Relaxed point defects in Ba2SiSe4 (P21/m)

Each is one defect in a periodic cell, named by the atoms that it adds and removes. Nearby atoms may have rearranged, and its site needn't be the most stable one. Unless it was free, the lattice is the bulk crystal's, which may come from another functional.

K in place of one Ba atom (Ba15KSe32Si8, charge -1), relaxed in r2SCAN+rVV10:
56
Lattice="-3.8612 7.0316 -8.6749 -3.8612 -7.0316 -8.6749 -13.7594 0 0.013" pbc="T T T"
Se -15.352 -0.029 -14.95
Se -8.476 -0.041 -14.98
Se -18.513 1.746 -14.227
Se -11.632 1.744 -14.223
Ba -17.935 -1.721 -13.718
Ba -10.999 -1.735 -13.725
Ba -14.312 1.756 -12.3
K -7.413 1.756 -12.3
Se -6.839 -1.853 -11.792
Se -13.711 -1.746 -11.8
Se -10.019 -3.553 -11.067
Se -16.862 -3.539 -11.072
Se -16.865 0.035 -11.073
Se -9.987 0.015 -11.084
Se -16.856 3.484 -11.076
Se -9.978 3.505 -11.091
Si -8.733 -1.767 -10.551
Si -8.732 5.292 -10.55
Si -15.6 -1.751 -10.54
Si -15.6 5.274 -10.537
Se -13.041 -5.276 -9.073
Se -6.182 -5.278 -9.075
Se -13.043 1.756 -9.075
Se -6.123 1.753 -9.066
Ba -12.048 -1.75 -9.038
Ba -5.198 -1.741 -9.037
Ba -12.046 5.261 -9.04
Ba -5.195 5.251 -9.037
Ba -9.382 1.763 -8.366
Ba -16.318 -5.273 -8.29
Ba -9.426 -5.271 -8.313
Se -8.453 -1.76 -8.272
Se -15.321 -1.748 -8.272
Ba -16.317 1.764 -8.3
Se -15.318 5.268 -8.269
Se -8.453 5.277 -8.271
Si -12.775 -5.277 -6.798
Si -5.868 -5.279 -6.803
Si -12.764 1.754 -6.805
Si -5.87 1.752 -6.808
Se -11.496 -3.489 -6.273
Se -4.623 -3.478 -6.306
Se -11.497 -0.03 -6.273
Se -11.507 3.544 -6.269
Se -4.605 -0.028 -6.248
Se -4.617 3.541 -6.245
Se -7.773 1.746 -5.559
Se -14.653 1.746 -5.545
Ba -7.139 -1.775 -5.051
Ba -14.072 -1.79 -5.042
Ba -10.45 1.756 -3.622
Ba -3.586 1.76 -3.586
Se -9.852 -1.747 -3.125
Se -2.975 -1.641 -3.115
Se -13.006 0.026 -2.396
Se -6.16 0.042 -2.39
